Relaxed structures: Fm-3m CdF2(110) on P42/mnm MgF2(110)

3 cells of CdF2(110) on 3 of MgF2(110), with [1-1-2] along [1-10]; the film is strained by −1.5% and −2.5% in the plane and +2.5% along its normal. The learned potential PET-MAD placed the film on the substrate, for up to three pairs of terminations. DFT then relaxed up to 6 Å on each side of the interface, with the rest of the substrate held and the rest of the film rigid, and the same atoms of each slab alone.

The interface (30 Cd, 132 F and 36 Mg atoms), relaxed in r2SCAN+rVV10:
198
Lattice="0 6.4861 0 -9.08 0 0 0 0 51.84" pbc="T T F"
F -6.056 0.006 6.744
F -3.029 0.006 6.744
F -0.003 0.006 6.744
Mg -7.568 0.001 7.894
Mg -4.542 0.001 7.894
Mg -1.515 0.001 7.894
F -7.565 2.018 7.942
F -4.538 2.018 7.942
F -1.512 2.018 7.942
F -7.565 4.469 7.931
F -4.538 4.469 7.931
F -1.511 4.469 7.931
Mg -9.078 3.244 8.149
Mg -6.052 3.244 8.149
Mg -3.025 3.244 8.149
F -6.055 6.482 9.3
F -3.029 6.482 9.3
F -0.002 6.482 9.3
F -6.053 3.248 10.056
F -3.027 3.248 10.056
F 0 3.248 10.056
Mg -6.053 0 11.273
Mg -3.026 0 11.273
Mg 0 0 11.273
F -7.566 1.288 11.306
F -4.54 1.288 11.306
F -1.513 1.288 11.306
F -7.566 5.201 11.311
F -4.539 5.201 11.311
F -1.513 5.201 11.311
Mg -7.567 3.245 11.353
Mg -4.54 3.245 11.353
Mg -1.513 3.245 11.353
F -6.053 3.243 12.604
F -3.027 3.243 12.604
F 0 3.243 12.604
F -6.053 0 13.287
F -3.027 0 13.287
F 0 0 13.287
Mg -7.567 0 14.567
Mg -4.54 0 14.567
Mg -1.513 0 14.567
F -7.567 1.963 14.567
F -4.54 1.963 14.567
F -1.513 1.963 14.567
Mg -6.053 3.243 14.567
Mg -3.027 3.243 14.567
Mg 0 3.243 14.567
F -7.567 4.523 14.567
F -4.54 4.523 14.567
F -1.513 4.523 14.567
F -6.053 0 15.847
F -3.027 0 15.847
F 0 0 15.847
F -6.053 3.243 16.531
F -3.027 3.243 16.531
F 0 3.243 16.531
Mg -6.053 0 17.81
Mg -3.027 0 17.81
Mg 0 0 17.81
F -7.567 1.28 17.81
F -4.54 1.28 17.81
F -1.513 1.28 17.81
Mg -7.567 3.243 17.81
Mg -4.54 3.243 17.81
Mg -1.513 3.243 17.81
F -7.567 5.206 17.81
F -4.54 5.206 17.81
F -1.513 5.206 17.81
F -6.053 3.243 19.09
F -3.027 3.243 19.09
F 0 3.243 19.09
F -6.053 0 19.774
F -3.027 0 19.774
F 0 0 19.774
Mg -6.041 3.24 21.04
Mg -7.578 6.485 21.05
Mg -4.514 6.485 21.042
Mg -1.522 0.001 21.089
F -7.572 1.966 21.075
F -4.519 1.961 21.059
F -1.519 1.957 21.059
Mg -3.016 3.244 21.099
Mg -0.013 3.246 21.066
F -7.566 4.519 21.073
F -4.523 4.524 21.059
F -1.521 4.531 21.052
F -6.022 0.009 22.283
F -3.035 0.002 22.42
F -0.013 6.471 22.368
F -5.993 3.236 22.987
F -0.073 3.254 23.034
F -2.99 3.255 23.099
Mg -6.051 0.013 24.18
F -7.501 1.283 24.191
Mg -7.574 3.24 24.197
F -7.496 5.213 24.209
Mg -4.535 3.278 24.342
Mg -9.03 0 24.357
F -1.496 1.248 24.431
F -4.572 5.245 24.39
F -4.592 1.276 24.479
Mg -1.477 3.215 24.525
F -1.505 5.203 24.535
Mg -3.025 6.483 24.459
F -6.127 3.319 25.506
F -8.898 3.232 25.605
F -3.104 3.14 25.669
F -8.651 0.009 26.231
F -3.153 0.008 26.465
F -6.236 1.487 27.52
Cd -3.97 1.915 27.476
Cd -7.132 3.581 27.46
Cd -1.177 6.193 27.57
F -1.737 1.866 27.68
F -4.895 3.927 27.692
F -9.036 4.381 28.043
F -4.606 0.604 29.358
F -0.151 0.597 29.431
Cd -0.984 2.907 29.446
F -6.504 5.013 29.388
F -2.022 5.159 29.357
Cd -6.975 0.654 29.487
F -7.744 2.735 29.528
Cd -4.203 4.921 29.536
F -3.286 2.846 29.57
F -6.253 1.701 31.403
Cd -3.995 1.724 31.413
F -1.699 1.76 31.39
Cd -7.103 3.903 31.413
F -4.855 3.91 31.44
F -0.312 3.946 31.351
F -7.803 6.077 31.446
Cd -1.014 6.096 31.363
F -3.302 6.045 31.451
Cd -7.055 0.66 33.352
F -4.773 0.67 33.351
F -0.256 0.651 33.352
F -7.8 2.832 33.351
F -3.283 2.813 33.352
Cd -1.001 2.822 33.352
F -6.309 4.975 33.352
Cd -4.028 4.984 33.352
F -1.747 4.994 33.351
F -6.309 1.732 35.301
Cd -4.028 1.741 35.301
F -1.747 1.751 35.301
Cd -7.055 3.903 35.301
F -4.773 3.913 35.301
F -0.256 3.894 35.301
F -7.8 6.075 35.301
F -3.283 6.056 35.301
Cd -1.001 6.064 35.301
Cd -7.055 0.66 37.251
F -4.773 0.67 37.251
F -0.256 0.651 37.251
F -7.8 2.832 37.251
F -3.283 2.813 37.251
Cd -1.001 2.822 37.251
F -6.309 4.975 37.251
Cd -4.028 4.984 37.251
F -1.747 4.994 37.251
F -6.309 1.732 39.201
Cd -4.028 1.741 39.201
F -1.747 1.751 39.201
Cd -7.055 3.903 39.201
F -4.773 3.913 39.201
F -0.256 3.894 39.201
F -7.8 6.075 39.201
F -3.283 6.056 39.201
Cd -1.001 6.064 39.201
F -0.257 0.647 41.147
Cd -7.054 0.659 41.117
F -4.77 0.672 41.148
F -7.797 2.833 41.148
F -3.284 2.809 41.147
Cd -1.001 2.821 41.117
F -6.311 4.971 41.147
Cd -4.027 4.983 41.117
F -1.743 4.996 41.148
F -6.302 1.747 43.049
F -1.758 1.735 43.047
F -4.785 3.897 43.047
F -0.249 3.909 43.049
F -7.812 6.059 43.047
F -3.275 6.071 43.049
Cd -4.03 1.741 43.175
Cd -7.057 3.903 43.175
Cd -1.003 6.065 43.175
Cd -7.058 0.658 44.888
Cd -1.004 2.82 44.888
Cd -4.031 4.982 44.888
F -4.809 0.621 45.074
F -0.227 0.696 45.076
F -7.836 2.783 45.074
F -3.253 2.858 45.076
F -1.782 4.945 45.074
F -6.28 5.02 45.076

The strained slab of Fm-3m CdF2(110) alone (30 Cd and 60 F atoms), relaxed in r2SCAN+rVV10:
90
Lattice="0 6.4861 0 -9.08 0 0 0 0 30.72" pbc="T T F"
F -1.761 1.706 6.574
F -6.26 1.781 6.574
F -4.789 3.867 6.572
F -0.205 3.942 6.574
F -7.816 6.029 6.575
F -3.231 6.105 6.574
Cd -4.011 1.743 6.754
Cd -7.037 3.905 6.755
Cd -0.983 6.067 6.756
Cd -7.037 0.662 8.479
Cd -0.983 2.824 8.479
Cd -4.011 4.985 8.478
F -4.763 0.658 8.586
F -0.23 0.666 8.587
F -7.79 2.82 8.585
F -3.257 2.827 8.586
F -6.283 4.99 8.586
F -1.737 4.982 8.586
F -6.293 1.73 10.486
Cd -4.01 1.742 10.523
F -1.725 1.756 10.485
Cd -7.037 3.905 10.522
F -4.752 3.917 10.485
F -0.242 3.891 10.486
F -7.779 6.08 10.486
F -3.268 6.053 10.485
Cd -0.983 6.067 10.522
Cd -7.036 0.661 12.436
F -4.755 0.672 12.436
F -0.237 0.653 12.436
F -7.782 2.834 12.436
F -3.264 2.815 12.436
Cd -0.983 2.823 12.436
F -6.291 4.977 12.436
Cd -4.01 4.985 12.436
F -1.728 4.996 12.436
F -6.291 1.734 14.386
Cd -4.01 1.742 14.386
F -1.728 1.753 14.385
Cd -7.036 3.904 14.386
F -4.755 3.915 14.385
F -0.237 3.896 14.386
F -7.782 6.077 14.385
F -3.264 6.058 14.386
Cd -0.983 6.066 14.386
Cd -7.036 0.661 16.336
F -4.755 0.672 16.335
F -0.237 0.653 16.336
F -7.782 2.834 16.335
F -3.264 2.815 16.336
Cd -0.983 2.823 16.336
F -6.291 4.977 16.336
Cd -4.01 4.985 16.336
F -1.728 4.996 16.335
F -6.291 1.734 18.285
Cd -4.01 1.742 18.285
F -1.728 1.753 18.285
Cd -7.036 3.904 18.285
F -4.755 3.915 18.285
F -0.237 3.896 18.285
F -7.782 6.077 18.285
F -3.264 6.058 18.285
Cd -0.983 6.066 18.285
F -0.239 0.648 20.232
Cd -7.036 0.66 20.202
F -4.752 0.673 20.233
F -7.778 2.835 20.233
F -3.266 2.81 20.232
Cd -0.982 2.822 20.202
F -6.292 4.973 20.232
Cd -4.009 4.984 20.202
F -1.725 4.997 20.233
F -6.284 1.749 22.133
F -1.74 1.736 22.131
F -4.767 3.898 22.131
F -0.23 3.91 22.133
F -7.793 6.06 22.131
F -3.257 6.073 22.133
Cd -4.012 1.742 22.259
Cd -7.038 3.904 22.259
Cd -0.985 6.066 22.259
Cd -7.04 0.66 23.972
Cd -0.986 2.822 23.972
Cd -4.013 4.984 23.972
F -4.791 0.622 24.158
F -0.208 0.697 24.16
F -7.817 2.784 24.158
F -3.235 2.859 24.16
F -1.764 4.946 24.158
F -6.261 5.021 24.16
